Relaxed point defects in Sm2As4O9 (P-1)

Each is one defect in a periodic cell, named by the atoms that it adds and removes. Nearby atoms may have rearranged, and its site needn't be the most stable one. Unless it was free, the lattice is the bulk crystal's, which may come from another functional.

Si in place of one As atom (As23O54SiSm12, charge -1), loosely relaxed in r2SCAN:
90
Lattice="-2.5962 -5.6946 -9.23 -8.7206 7.3448 0.0192 0.4407 9.0043 -9.2181" pbc="T T T"
As -8.331 8.581 -17.675
O -8.698 9.021 -16.039
As -5.736 6.961 -15.929
As -5.26 4.097 -15.819
O -2.43 0.778 -15.457
O -3.927 3.305 -14.972
Sm -9.213 6.79 -14.957
Sm -10.383 10.241 -14.712
O -6.32 3.895 -14.362
O -6.778 7.133 -14.439
O -8.208 11.131 -14.32
O -4.119 6.059 -13.733
O -9.062 8.502 -13.364
O -8.675 5.104 -13.298
O -1.784 5.082 -13.173
Sm -4.989 2.212 -12.999
Sm -6.876 9.38 -12.975
O -2.7 1.956 -12.775
Sm -6.216 5.543 -12.723
O -4.595 9.019 -12.683
Sm -8.116 12.843 -12.71
Si -3.26 5.365 -12.526
O -10.735 6.679 -12.531
O -6.152 11.523 -12.265
O -4.23 4.197 -12
As -10.177 8.397 -11.97
As -9.764 5.215 -11.897
As -3.202 8.432 -11.762
O -6.737 3.287 -11.653
O -8.559 10.576 -11.624
O -4.946 0.285 -11.546
O -6.898 7.557 -11.46
O -3.236 6.602 -11.419
O -4.475 -1.892 -10.349
O -6.42 5.396 -10.254
O -8.318 12.738 -10.307
As -7.009 3.675 -9.982
As -8.925 11.021 -9.994
As -5.037 -0.193 -9.874
As -7.008 7.078 -9.784
As -0.073 7.124 -9.838
O -3.59 -4.355 -9.266
O -3.403 0.38 -9.339
O -7.146 15.004 -9.329
O -5.575 2.945 -9.175
O -5.445 7.697 -9.145
O -7.52 10.313 -9.109
As -10.702 3.569 -8.682
As -3.951 3.528 -8.618
As -5.877 10.887 -8.627
As -1.983 -0.335 -8.505
As -3.933 6.984 -8.42
O -2.543 -2.072 -8.276
O -6.439 12.589 -8.167
O -4.497 5.224 -8.136
O -2.086 -4.234 -7.021
O -5.933 10.42 -6.953
O -4.063 3.019 -6.948
O -2.329 0.01 -6.832
O -4.236 7.305 -6.745
As -7.968 5.409 -6.57
As -1.157 5.435 -6.614
As -7.547 2.229 -6.506
As -0.76 2.264 -6.525
O -4.752 -1.044 -6.432
O -6.638 6.419 -6.163
O -6.986 3.943 -5.96
O -0.186 3.973 -5.949
Sm -2.811 -2.205 -5.821
O -8.215 8.668 -5.79
O -6.299 1.299 -5.742
Sm -4.729 5.106 -5.713
Sm -4.026 1.089 -5.469
Sm -5.877 8.554 -5.485
O -9.063 5.524 -5.168
O -2.257 5.547 -5.223
O -1.852 2.112 -5.116
O -2.674 -0.596 -4.075
O -4.556 6.87 -4.132
O -4.158 3.422 -4.047
Sm -0.503 0.426 -3.784
Sm -1.681 3.888 -3.553
O -6.906 7.674 -3.461
O -6.231 5.012 -3.324
O -8.505 9.903 -3.067
As -5.267 3.556 -2.66
As -5.654 6.723 -2.732
O -2.172 1.705 -2.474
O -9.134 5.942 -2.27
As -2.458 2.077 -0.805

Si in place of one As atom (As23O54SiSm12, charge +1), loosely relaxed in r2SCAN:
90
Lattice="-2.5962 -5.6946 -9.23 -8.7206 7.3448 0.0192 0.4407 9.0043 -9.2181" pbc="T T T"
As -8.437 8.643 -17.653
O -1.725 4.657 -16.186
O -8.648 9.05 -15.981
As -5.616 7.07 -15.737
As -5.185 3.959 -15.619
O -2.354 0.771 -15.369
O -4.595 5.67 -15.041
Sm -9.193 6.788 -14.896
O -3.952 3.016 -14.848
Sm -10.352 10.207 -14.615
O -6.689 7.221 -14.319
O -8.197 11.164 -14.3
O -6.289 3.852 -14.219
O -9.044 8.507 -13.305
O -8.69 5.075 -13.228
O -1.795 5.327 -13.235
Sm -6.821 9.463 -12.962
Sm -4.969 2.176 -12.869
Sm -7.994 12.912 -12.759
O -4.457 9.415 -12.671
O -2.671 1.987 -12.572
Sm -6.221 5.572 -12.608
O -10.73 6.654 -12.47
O -6.122 11.59 -12.298
O -4.207 4.546 -12.215
Si -3.149 8.616 -12.214
As -9.833 5.128 -11.857
As -10.111 8.368 -11.881
O -3.509 7.084 -11.751
As -2.751 5.355 -11.729
O -5.102 0.034 -11.582
O -8.55 10.628 -11.635
O -6.594 3.333 -11.54
O -6.792 7.646 -11.45
O -4.706 -2.403 -10.627
O -8.203 12.779 -10.316
O -6.501 5.48 -10.194
As -5.151 -0.62 -9.978
As -8.873 11.086 -9.995
As -7.054 3.74 -9.913
As -0.123 7.116 -9.904
As -7.057 7.207 -9.781
As -2.235 10.717 -9.832
O -3.542 0.007 -9.506
O -3.731 -4.562 -9.185
O -7.485 10.347 -9.097
O -7.329 15.079 -9.138
O -5.678 3.078 -8.969
O -5.548 7.782 -9.009
As -2.053 -0.525 -8.647
As -10.819 3.384 -8.646
As -3.997 3.648 -8.637
As -5.865 10.949 -8.599
As -3.974 7.084 -8.461
O -2.65 -2.236 -8.267
O -4.488 5.343 -8.12
O -6.45 12.631 -8.097
O -2.329 -0.001 -7.021
O -3.928 3.157 -6.967
O -5.886 10.481 -6.918
O -4.117 7.467 -6.778
As -0.743 2.271 -6.553
As -7.879 5.451 -6.625
As -1.108 5.511 -6.622
As -7.58 2.279 -6.526
O -4.707 -0.912 -6.179
O -6.558 6.458 -6.162
O -6.964 3.982 -5.944
O -0.211 3.996 -5.933
Sm -2.748 -2.215 -5.844
O -6.312 1.336 -5.82
O -8.179 8.685 -5.846
Sm -4.671 5.173 -5.693
Sm -4.004 1.23 -5.616
Sm -5.85 8.602 -5.496
O -9.012 5.579 -5.249
O -2.227 5.639 -5.236
O -1.816 2.075 -5.108
O -2.623 -0.483 -4.302
O -4.093 3.425 -4.089
O -4.504 6.927 -4.115
Sm -9.143 7.697 -3.874
Sm -1.636 3.952 -3.714
O -6.863 7.705 -3.477
O -6.141 5.049 -3.355
O -8.61 9.848 -3.082
As -5.198 3.566 -2.689
As -5.619 6.756 -2.729
O -9.043 5.934 -2.327
O -2.613 0.599 -2.043

Si in place of one As atom (As23O54SiSm12, atomic moments summing to 0.6 μB), loosely relaxed in r2SCAN:
90
Lattice="-2.5962 -5.6946 -9.23 -8.7206 7.3448 0.0192 0.4407 9.0043 -9.2181" pbc="T T T"
As -8.344 8.62 -17.655
O -1.741 4.705 -16.217
As -5.804 7.227 -15.958
O -8.734 9.047 -16.022
As -5.333 3.681 -15.76
O -2.403 0.713 -15.427
O -4.049 2.829 -14.986
Sm -9.222 6.779 -14.937
Sm -10.397 10.181 -14.696
O -6.763 7.216 -14.423
O -6.314 3.833 -14.297
O -8.227 11.164 -14.327
O -4.131 5.805 -14.05
O -9.066 8.51 -13.359
O -8.639 5.093 -13.274
O -1.787 5.144 -13.178
Sm -6.897 9.425 -12.993
Sm -4.987 2.129 -12.854
O -2.688 1.932 -12.706
Si -3.323 5.333 -12.693
Sm -6.203 5.564 -12.732
O -4.605 9.11 -12.735
Sm -8.134 12.859 -12.709
O -10.705 6.659 -12.507
O -6.184 11.545 -12.237
O -4.239 4.171 -12.078
As -9.745 5.197 -11.873
As -10.141 8.38 -11.935
As -3.258 8.423 -11.84
O -3.604 6.624 -11.683
O -6.736 3.294 -11.575
O -8.59 10.589 -11.623
O -5.002 0.193 -11.509
O -6.883 7.59 -11.491
O -4.477 -1.968 -10.321
O -8.304 12.741 -10.295
O -6.394 5.454 -10.248
As -8.91 11.026 -9.98
As -7.006 3.751 -9.925
As -5.024 -0.28 -9.831
As -7.03 7.127 -9.82
As -0.09 7.112 -9.825
O -3.377 0.313 -9.392
O -3.623 -4.42 -9.254
O -7.177 15.012 -9.312
O -5.55 3.1 -9.083
O -5.491 7.748 -9.106
O -7.473 10.325 -9.139
As -10.73 3.476 -8.664
As -3.933 3.688 -8.561
As -3.92 7.062 -8.586
As -5.85 10.884 -8.597
As -1.949 -0.373 -8.547
O -2.498 -2.122 -8.29
O -6.375 12.599 -8.141
O -4.443 5.418 -7.967
O -3.954 7.812 -6.957
O -2.302 0.01 -6.886
O -4.013 3.118 -6.917
O -5.963 10.427 -6.92
As -1.166 5.408 -6.58
As -7.886 5.494 -6.57
As -0.755 2.243 -6.527
As -7.568 2.278 -6.513
O -4.74 -0.947 -6.419
O -6.503 6.456 -6.153
O -6.968 3.985 -5.969
Sm -2.774 -2.187 -5.887
O -0.194 3.941 -5.921
O -6.305 1.358 -5.762
O -8.214 8.637 -5.789
Sm -4.719 5.045 -5.574
Sm -4.016 1.124 -5.486
Sm -5.908 8.595 -5.44
O -2.271 5.506 -5.185
O -8.995 5.579 -5.176
O -1.845 2.083 -5.115
O -2.698 -0.619 -4.125
O -4.545 6.903 -4.146
O -4.158 3.363 -4
Sm -0.512 0.4 -3.778
Sm -1.656 3.841 -3.533
O -6.907 7.664 -3.441
O -6.179 5.012 -3.342
O -8.475 9.879 -3.062
As -5.637 6.735 -2.725
As -5.28 3.536 -2.617
O -2.161 1.651 -2.478
O -9.164 5.926 -2.262
As -2.478 2.004 -0.81

Si in place of one As atom (As23O54SiSm12, charge +1), relaxed in HSE06:
90
Lattice="-2.5962 -5.6946 -9.23 -8.7206 7.3448 0.0192 0.4407 9.0043 -9.2181" pbc="T T T"
As -8.449 8.644 -17.64
O -1.758 4.653 -16.157
O -8.671 9.057 -15.979
As -5.601 7.068 -15.712
As -5.177 3.959 -15.603
O -2.351 0.752 -15.342
O -4.594 5.662 -15.042
Sm -9.19 6.798 -14.89
O -3.955 3.009 -14.833
Sm -10.355 10.19 -14.622
O -6.685 7.206 -14.313
O -8.205 11.163 -14.292
O -6.292 3.845 -14.22
O -9.05 8.502 -13.307
O -8.702 5.088 -13.233
O -1.797 5.362 -13.222
Sm -6.813 9.474 -12.951
Sm -4.968 2.19 -12.875
Sm -7.996 12.903 -12.766
O -4.439 9.438 -12.682
O -2.677 1.986 -12.593
Sm -6.235 5.555 -12.621
O -10.742 6.652 -12.471
O -6.126 11.604 -12.322
O -4.221 4.584 -12.229
Si -3.137 8.631 -12.226
As -9.849 5.13 -11.877
As -10.129 8.362 -11.899
O -3.482 7.105 -11.753
As -2.765 5.382 -11.733
O -5.082 0.028 -11.597
O -8.526 10.618 -11.633
O -6.565 3.329 -11.544
O -6.769 7.635 -11.482
O -4.724 -2.396 -10.647
O -8.214 12.779 -10.341
O -6.519 5.475 -10.228
As -5.154 -0.626 -10.001
As -8.867 11.088 -10.01
As -7.045 3.738 -9.93
As -0.115 7.116 -9.937
As -7.054 7.2 -9.821
O -3.551 -0.031 -9.499
O -3.735 -4.529 -9.187
O -7.483 10.377 -9.1
O -7.338 15.057 -9.134
O -5.675 3.106 -8.976
O -5.559 7.754 -9.022
As -2.068 -0.536 -8.631
As -10.831 3.387 -8.605
As -4.002 3.652 -8.619
As -5.872 10.952 -8.571
As -3.989 7.081 -8.454
O -2.64 -2.241 -8.225
O -4.474 5.341 -8.097
O -6.433 12.632 -8.072
O -2.348 0 -7.019
O -3.957 3.149 -6.958
O -5.911 10.48 -6.896
O -4.139 7.476 -6.78
As -7.867 5.444 -6.607
As -1.097 5.493 -6.608
As -7.573 2.274 -6.499
As -0.735 2.266 -6.535
O -4.696 -0.921 -6.142
O -6.548 6.445 -6.139
O -6.965 3.975 -5.942
O -0.213 3.985 -5.926
Sm -2.754 -2.208 -5.82
O -6.309 1.328 -5.796
O -8.177 8.677 -5.827
Sm -4.665 5.185 -5.69
Sm -4.004 1.221 -5.613
Sm -5.848 8.588 -5.507
O -9.004 5.572 -5.244
O -2.23 5.605 -5.247
O -1.818 2.074 -5.108
O -2.605 -0.47 -4.308
O -4.095 3.451 -4.104
O -4.493 6.93 -4.121
Sm -9.124 7.701 -3.88
Sm -1.641 3.941 -3.724
O -6.853 7.705 -3.501
O -6.135 5.054 -3.356
O -8.621 9.85 -3.097
As -5.616 6.754 -2.752
As -5.199 3.571 -2.714
O -9.01 5.936 -2.351
O -2.601 0.609 -2.037
As -2.669 1.734 -0.628

Si in place of one As atom (As23O54SiSm12, atomic moments summing to 0.6 μB), loosely relaxed in HSE06:
90
Lattice="-2.5962 -5.6946 -9.23 -8.7206 7.3448 0.0192 0.4407 9.0043 -9.2181" pbc="T T T"
As -8.549 8.697 -17.655
O -1.761 4.652 -16.173
O -8.679 9.087 -15.974
As -5.555 7.072 -15.708
As -5.16 3.962 -15.606
O -2.344 0.765 -15.271
O -4.575 5.661 -15.018
Sm -9.172 6.819 -14.881
O -3.942 3.002 -14.841
Sm -10.339 10.231 -14.596
O -6.665 7.212 -14.328
O -8.157 11.183 -14.284
O -6.276 3.855 -14.22
O -1.789 5.325 -13.256
O -9.026 8.516 -13.298
O -8.678 5.119 -13.239
Sm -6.791 9.485 -12.964
Sm -4.971 2.175 -12.886
O -4.425 9.405 -12.719
O -2.652 1.996 -12.578
Sm -6.172 5.56 -12.629
O -10.711 6.658 -12.448
O -4.188 4.541 -12.227
Si -3.127 8.608 -12.234
O -6.044 11.562 -12.242
As -9.817 5.119 -11.878
As -10.104 8.37 -11.889
As -2.736 5.361 -11.762
O -3.506 7.063 -11.841
O -4.967 0.043 -11.616
O -8.463 10.6 -11.618
O -6.511 3.335 -11.543
O -6.737 7.643 -11.488
O -2.205 9.519 -11.175
O -4.726 -2.394 -10.634
O -8.215 12.803 -10.362
O -6.528 5.477 -10.234
As -5.314 -0.643 -10.068
As -7.063 3.731 -9.957
As -0.185 7.123 -9.998
As -8.879 11.113 -10.034
As -2.352 10.744 -9.852
As -7.066 7.198 -9.837
O -3.887 -0.029 -9.193
O -3.863 -4.508 -9.112
O -5.59 7.744 -9.006
O -7.54 10.426 -9.031
O -7.537 15.055 -8.98
O -5.732 3.125 -8.934
As -2.239 -0.521 -8.672
As -2.207 -3.964 -8.648
As -4.053 3.671 -8.578
As -5.904 10.994 -8.577
As -4.014 7.047 -8.447
O -2.693 -2.241 -8.214
O -6.455 12.668 -8.057
O -4.526 5.339 -8.016
O -2.299 0.002 -7.033
O -3.981 3.133 -6.932
O -5.876 10.521 -6.906
O -4.109 7.533 -6.804
As -7.855 5.459 -6.665
As -0.709 2.296 -6.584
As -1.082 5.525 -6.596
As -7.565 2.257 -6.523
O -6.541 6.469 -6.218
O -4.653 -0.932 -6.097
O -6.961 3.97 -6.02
O -0.193 4.002 -5.947
O -8.137 8.71 -5.899
Sm -2.703 -2.209 -5.813
O -6.285 1.334 -5.811
Sm -3.967 1.215 -5.623
Sm -4.752 5.111 -5.542
Sm -5.812 8.595 -5.535
O -8.984 5.583 -5.292
O -2.231 5.59 -5.249
O -1.769 2.065 -5.15
O -2.558 -0.459 -4.289
O -4.48 6.932 -4.13
O -3.997 3.336 -4.031
Sm -9.059 7.716 -3.956
Sm -1.615 3.934 -3.739
O -6.303 5.195 -3.65
Sm -8.234 3.955 -3.559
O -6.819 7.846 -3.545
O -8.607 9.864 -3.113
As -5.724 6.66 -2.848
As -4.925 3.118 -2.497
O -8.907 5.988 -2.361

Si in place of one As atom (As23O54SiSm12, charge -1), relaxed in HSE06:
90
Lattice="-2.5962 -5.6946 -9.23 -8.7206 7.3448 0.0192 0.4407 9.0043 -9.2181" pbc="T T T"
As -8.567 8.658 -17.711
O -1.865 4.643 -16.289
O -8.612 9.06 -16.034
As -5.182 3.97 -15.68
As -5.519 7.126 -15.697
O -2.317 0.73 -15.285
O -3.942 2.987 -14.984
O -4.594 5.649 -15.043
Sm -9.142 6.798 -14.895
Sm -10.34 10.209 -14.756
O -6.276 3.832 -14.272
O -6.66 7.209 -14.336
O -8.176 11.18 -14.318
O -8.568 5.157 -13.253
O -1.778 5.243 -13.258
O -8.958 8.541 -13.347
Sm -4.907 2.166 -12.962
Sm -6.781 9.47 -12.926
O -2.569 2.087 -12.714
Sm -6.116 5.555 -12.69
Sm -7.98 12.901 -12.744
O -4.421 9.364 -12.565
O -10.647 6.726 -12.524
O -4.2 4.346 -12.278
O -6.121 11.599 -12.262
Si -3.196 8.414 -12.089
O -3.738 6.823 -12.035
As -10.076 8.44 -11.968
As -9.698 5.261 -11.884
As -2.797 5.231 -11.808
O -4.781 0.407 -11.567
O -6.571 3.302 -11.593
O -8.499 10.632 -11.629
O -6.763 7.615 -11.478
O -4.745 -1.818 -10.413
As -2.426 10.137 -10.381
O -6.474 5.437 -10.27
O -8.283 12.79 -10.328
As -5.32 -0.242 -10.013
As -7.071 3.715 -9.996
As -8.873 11.078 -10.005
As -0.252 7.128 -9.944
As -7.093 7.117 -9.847
O -0.967 9.855 -9.225
O -7.481 10.379 -9.106
O -5.757 3.09 -8.959
O -5.646 7.663 -8.954
O -3.985 0.307 -8.869
O -7.601 14.996 -8.903
As -2.504 -3.939 -8.76
As -2.448 -0.546 -8.603
As -4.057 3.529 -8.584
As -5.854 10.944 -8.594
As -4.032 6.998 -8.48
O -3.054 -2.255 -8.171
O -4.459 5.258 -8.078
O -6.408 12.618 -8.082
O -2.264 -0.125 -6.922
O -4.02 3.07 -6.915
O -5.859 10.46 -6.928
O -4.101 7.428 -6.813
As -0.667 2.282 -6.571
As -7.83 5.422 -6.573
As -1.055 5.446 -6.555
As -7.483 2.258 -6.479
O -6.502 6.416 -6.114
O -8.779 11.312 -6.038
O -4.637 -0.929 -5.923
O -6.899 3.959 -5.918
Sm -2.718 -2.229 -5.796
O -8.126 8.679 -5.829
O -6.245 1.319 -5.713
Sm -4.609 5.131 -5.668
Sm -3.909 1.204 -5.453
Sm -5.821 8.565 -5.518
O -1.75 2.136 -5.17
O -8.969 5.519 -5.215
O -2.177 5.475 -5.192
O -2.567 -0.57 -4.123
O -4.475 6.885 -4.131
O -4.113 3.457 -4.029
Sm -9.141 7.816 -3.826
O -6.823 7.723 -3.518
Sm -1.661 3.86 -3.376
O -6.156 5.053 -3.31
O -8.423 9.949 -3.084
As -5.605 6.766 -2.762
O -2.042 1.644 -2.615
As -5.206 3.585 -2.637
O -8.956 5.979 -2.301
